Relaxed structures from a DFT study of gaseous CoCl2(OH); name: dichloro(hydroxo)cobalt

They can include metastable forms and fragments. An ion may have rearranged or come apart. Learned potentials proposed many of the starting structures.

The neutral form of CoCl2(OH) (2 Cl, 1 Co, 1 H and 1 O atoms, quintet), relaxed in ωB97X-D3(BJ):
5
pbc="F F F"
Co -0.27 0.149 0.282
Cl -1.994 -0.185 -0.867
Cl -0.416 1.005 2.19
O 1.286 -0.289 -0.366
H 1.394 -0.681 -1.239

The cation of CoCl2(OH) (2 Cl, 1 Co, 1 H and 1 O atoms, charge +1, quartet), relaxed in ωB97X-D3(BJ):
5
pbc="F F F"
Co 1.022 -0.309 0.048
Cl 2.927 -1.061 0.197
Cl -2.107 -0.491 0.22
O -0.765 0.487 -0.11
H -1.078 1.374 -0.355

The anion of CoCl2(OH) (2 Cl, 1 Co, 1 H and 1 O atoms, charge -1, quartet), relaxed in ωB97X-D3(BJ):
5
pbc="F F F"
Co -0.283 0.268 0.162
Cl -2.228 -0.151 -0.889
Cl -0.339 0.855 2.331
O 1.306 -0.027 -0.728
H 1.544 -0.945 -0.876
